Relaxed surfaces of Sc3AsTe3 (I4132)

Miller indices refer to the conventional cell with roughly a = 11.5 Å. A slab's termination, or an adsorbate's site, needn't be the most stable one. Unless it was free, the lattice is the bulk crystal's, which may come from another functional.

A (100) slab (8 As, 24 Sc and 24 Te atoms), relaxed in r2SCAN:
56
Lattice="11.4648 0 0 0 11.4648 0 0 0 23.6543" pbc="T T F"
Te 1.499 7.267 6.958
Te 9.965 9.93 6.958
Te 1.494 1.372 7.416
Te 7.123 1.435 7.411
Te 4.341 4.298 7.411
Te 9.971 4.36 7.416
As 7.13 7.183 7.58
Sc 9.987 7.203 7.609
Sc 4.327 7.292 7.645
Sc 7.137 9.905 7.645
Sc 1.478 9.994 7.609
As 4.335 10.014 7.58
Sc 4.284 1.259 7.802
Sc 7.181 4.474 7.802
Sc 1.496 1.431 10.34
Sc 9.969 4.302 10.34
Sc 7.15 7.108 10.32
Sc 4.314 10.09 10.32
Te 10.026 1.423 10.379
Sc 7.111 1.526 10.371
Sc 4.354 4.206 10.371
Te 1.439 4.309 10.379
Te 4.246 7.144 10.436
Te 10.064 7.2 10.429
Te 1.401 9.997 10.429
Te 7.219 10.053 10.436
As 4.311 1.426 10.462
As 7.154 4.306 10.462
As 1.422 1.426 13.192
As 10.043 4.306 13.192
Te 1.486 7.144 13.218
Te 7.133 7.2 13.226
Te 4.332 9.997 13.226
Te 9.979 10.053 13.218
Sc 4.236 1.431 13.314
Te 7.171 1.423 13.275
Sc 10.087 1.526 13.284
Sc 1.378 4.206 13.284
Te 4.294 4.309 13.275
Sc 7.229 4.302 13.314
Sc 10.047 7.108 13.334
Sc 1.418 10.09 13.334
Sc 1.449 1.259 15.852
Sc 10.016 4.474 15.852
Sc 7.21 7.203 16.045
Sc 1.405 7.292 16.009
Sc 10.06 9.905 16.009
Sc 4.254 9.994 16.045
As 10.067 7.183 16.075
As 1.398 10.014 16.075
Te 4.239 1.372 16.239
Te 10.074 1.435 16.243
Te 1.391 4.298 16.243
Te 7.226 4.36 16.239
Te 4.233 7.267 16.697
Te 7.232 9.93 16.697

A (310) slab (12 As, 36 Sc and 36 Te atoms), relaxed in r2SCAN:
84
Lattice="11.4648 0 0 -5.7324 18.1275 0 0 0 25.7998" pbc="T T F"
Te -4.461 16.406 7.284
Te 1.578 16.455 7.321
Te 3.956 10.687 7.496
Te 4.375 1.173 7.886
Sc 4.291 16.703 7.857
Te -1.299 10.067 8.239
Sc 1.46 0.934 8.446
Sc 7.207 1.008 8.536
As 10.04 1.054 8.493
Sc 1.48 10.4 8.599
Te 1.397 3.72 8.726
Te 7.161 12.654 9.182
Sc 4.357 3.58 9.345
As 7.21 3.617 9.344
Sc 4.156 12.736 9.34
Sc 10.014 3.537 9.41
As 1.376 12.822 9.443
Sc -1.352 12.588 9.555
Te 4.361 6.326 10.094
Te -1.466 6.357 10.092
Sc -4.39 15.393 10.068
Te -1.446 15.397 10.08
Sc 1.492 15.401 10.066
As 4.289 15.423 10.201
Sc 7.143 6.094 10.434
Sc 10.035 0.002 11.047
Te 7.158 9.03 11.045
Sc -1.425 9.124 11.041
Te 1.496 9.054 11.069
Te -4.248 18.125 11.098
Te 7.127 0.012 11.151
Te 4.275 2.683 12.016
Sc 7.188 2.816 11.976
Te 4.315 11.752 11.977
Sc 7.241 11.824 11.992
Sc 1.367 11.854 12.005
Te 10.094 2.735 12.093
As -1.436 11.757 12.084
As -4.287 14.52 12.787
Te 1.432 5.37 12.88
Sc 4.362 5.444 12.89
Sc -1.486 5.515 12.94
Sc -1.486 14.426 12.86
Sc 4.362 14.496 12.91
Te 1.432 14.57 12.92
As 7.178 5.421 13.013
As -1.436 8.184 13.716
Te -1.371 17.205 13.706
Sc 1.367 8.086 13.795
Sc 7.241 8.116 13.807
Te 4.315 8.188 13.823
Sc -4.277 17.124 13.824
Te 4.275 17.257 13.783
Te 1.395 1.801 14.649
Te 7.217 1.815 14.701
Te 1.496 10.886 14.731
Sc 4.303 1.811 14.753
Sc -1.425 10.816 14.759
Te 7.158 10.91 14.754
Sc -4.322 13.846 15.365
As 4.289 4.517 15.599
Sc 1.492 4.54 15.734
Sc 7.075 4.547 15.732
Te 10.019 4.544 15.719
Te -1.466 13.583 15.708
Te 4.361 13.615 15.706
Sc -1.352 7.353 16.245
As 1.376 7.118 16.357
Sc -1.451 16.403 16.39
Sc 4.156 7.204 16.46
As -4.254 16.323 16.455
Sc 4.357 16.36 16.454
Te 7.161 7.286 16.618
Te 1.397 16.22 17.073
Sc 1.48 9.54 17.201
Sc 1.475 0.805 17.264
As 4.307 0.759 17.307
Sc 7.192 0.879 17.354
Te -1.299 9.873 17.561
Te 10.108 0.64 17.914
Sc 4.291 3.237 17.943
Te 3.956 9.254 18.304
Te 1.578 3.485 18.479
Te 7.004 3.534 18.515

A (110) slab (8 As, 24 Sc and 24 Te atoms), relaxed in r2SCAN:
56
Lattice="9.9288 0 0 -3.3096 9.361 0 0 0 31.1311" pbc="T T F"
Te 4.747 1.463 6.975
Te -0.825 6.006 7.423
Sc 0.655 8.364 7.862
Te -0.767 2.415 9.392
Te 5.786 4.686 9.381
Te 2.547 6.996 9.433
Sc 4.077 2.219 9.54
Sc 0.654 4.811 9.667
Sc -2.273 6.993 9.673
As -0.866 9.327 9.693
Sc 0.881 1.256 11.427
As 2.474 3.541 11.44
Te 5.847 1.151 11.466
Sc 7.484 3.569 11.486
Sc 4.171 5.729 11.524
Te 5.786 8.196 11.456
As -0.825 5.863 11.606
Sc 0.772 8.185 11.553
Sc 4.138 2.441 13.452
Sc 0.868 4.658 13.452
As 5.806 4.677 13.515
Te 2.52 7.013 13.544
Sc 7.404 6.958 13.519
Te 2.468 0.037 13.579
Te 9.081 2.344 13.553
Te 5.772 1.174 15.562
Te 2.492 3.493 15.569
Sc 7.345 3.589 15.554
Sc 4.245 5.781 15.578
Te -0.802 5.859 15.563
Te 5.791 8.218 15.569
Te 9.081 2.373 17.588
As 5.783 4.693 17.616
Te 2.493 7.002 17.578
Sc 7.402 6.96 17.612
Te -0.788 9.36 17.552
Sc 7.412 0.031 17.679
Sc 4.232 2.374 17.679
As 5.803 8.197 19.525
Sc 0.84 1.116 19.578
Sc 7.32 3.502 19.607
Sc 4.179 5.906 19.645
As 5.823 1.172 19.691
Te 2.446 3.556 19.665
Te -0.821 5.846 19.675
Sc 0.89 8.27 19.704
As -0.847 9.313 21.438
Sc 7.351 7.209 21.458
Sc 4.318 9.241 21.464
Sc 4.042 2.243 21.591
Te 9.056 2.393 21.698
Te 2.532 7.103 21.739
Te 5.799 4.677 21.75
Sc 1.048 1.065 23.27
Te 5.937 8.244 23.708
Te 3.107 2.623 24.156

A (411) slab (16 As, 48 Sc and 48 Te atoms), relaxed in r2SCAN with the first 40 atoms held:
112
Lattice="16.2137 0 0 -8.1069 17.1972 0 0 0 25.7381" pbc="T T F"
Sc 1.972 5.281 10.934
Sc -2.027 5.358 10.879
Sc 0.055 15.738 11.426
As 0 7.166 11.518
Te 4.071 7.166 11.518
Te 8.09 7.166 11.518
As 12.16 7.166 11.518
Sc -4.108 15.842 11.463
Sc 3.998 15.686 11.573
Sc 8.162 15.79 11.61
Sc 1.972 9.05 12.102
As 2.027 0.478 12.193
Te 6.089 0.482 12.208
Te 10.134 0.494 12.199
Te 14.178 0.49 12.185
Sc -2.027 8.973 12.157
Sc 10.189 8.998 12.248
Sc 0.11 2.389 12.869
Sc 3.943 2.389 12.869
Te -4.045 10.999 12.86
Te -0.009 10.991 12.883
Te 4.062 10.975 12.878
Te 8.098 10.983 12.855
As 2.027 4.299 13.545
Te 6.089 4.295 13.53
Te 10.134 4.283 13.539
Sc 2.082 12.976 13.49
Te 14.178 4.287 13.553
Sc 10.079 12.924 13.636
Sc 6.08 13.002 13.581
Sc 0.055 6.184 14.128
Sc 12.105 6.288 14.165
Te -4.036 14.809 14.22
Te -0.017 14.809 14.22
As 4.053 14.809 14.22
As 8.107 14.809 14.22
Sc 3.998 6.132 14.275
Sc 8.162 6.236 14.312
Sc -6.135 16.694 14.804
Sc 6.08 16.616 14.859
Te -4.038 13.694 6.686
Te 0.092 13.057 7.331
Sc 11.928 4.982 7.666
Te 6.087 6.611 7.682
Te -1.992 6.402 7.99
Te 2.013 6.286 8.118
As 10.092 6.512 8.194
Sc -2.046 14.902 8.214
Sc -5.706 15.072 8.327
Sc 1.715 14.984 8.469
Te 3.941 16.647 8.651
Te 8.238 16.704 8.712
Sc 4.095 8.161 8.838
Sc 7.986 8.205 8.872
Te 5.95 10.35 8.909
As -0.102 16.778 8.861
As -3.946 16.881 8.923
Sc 0.211 8.176 9.063
Sc 12.028 8.176 9.075
Te -1.981 10.047 9.384
Sc 10.007 1.26 9.545
Te 8.171 3.387 9.478
As 2.057 10.035 9.539
Te 10.084 10.105 9.506
Sc 6.124 1.375 9.582
Sc 2.105 1.289 9.681
Te 12.175 3.362 9.889
Te -0.004 3.334 10.117
Te 4.061 3.376 10.106
Sc 0.161 11.917 10.06
Sc 3.976 11.805 10.224
Sc 10.067 5.287 10.662
Te -6.066 13.803 10.831
Te -2.046 13.822 10.827
As 2.047 13.831 10.842
Te 6.073 13.858 10.815
Te -2.036 8.126 14.933
Te 6.063 8.14 14.904
As 10.156 8.134 14.895
Te 2.031 8.174 14.905
Sc 2.11 16.637 15.103
Sc -4.154 10.15 15.5
Te 0.012 1.456 15.619
Te 4.058 1.416 15.652
Sc 8.256 10.052 15.679
Te 12.157 1.38 15.77
Sc 2.079 3.489 16.052
Te 8.137 1.394 16.2
Sc 10.236 3.427 16.179
Sc 6.048 3.478 16.153
Te 2.086 11.84 16.229
As 10.134 11.934 16.199
Te 6.117 11.875 16.332
Sc 4.033 13.878 16.709
Sc 8.176 13.887 16.708
As 4.135 5.117 16.834
Sc -0.007 13.611 16.78
Sc -4.17 13.723 16.816
As 8.049 5.129 16.855
Te -2.198 11.645 16.871
Te 0.122 5.29 17.018
Te 12.113 5.352 17.077
Sc 9.834 6.945 17.256
Sc 2.384 6.932 17.413
Sc 6.093 7.051 17.515
As 1.998 15.378 17.543
Te 6.1 15.62 17.616
Te -6.048 15.675 17.622
Te -2.025 15.184 18.29
Sc 0.12 16.764 18.278
Te 8.225 8.88 18.404
Te 4.102 8.278 19.034
